Relaxed crystal structures

AgHg2GaS4 (I-4), relaxed in r2SCAN:
{"group": "I-4", "cell": {"a": 5.728, "c": 11.558}, "sites": [["Ag", "2a", 0, 0, 0], ["Hg", "2b", 0, 0, 0.5], ["Hg", "2c", 0, 0.5, 0.25], ["Ga", "2d", 0, 0.5, 0.75], ["S", "8g", 0.2263, 0.2696, 0.8671]]}
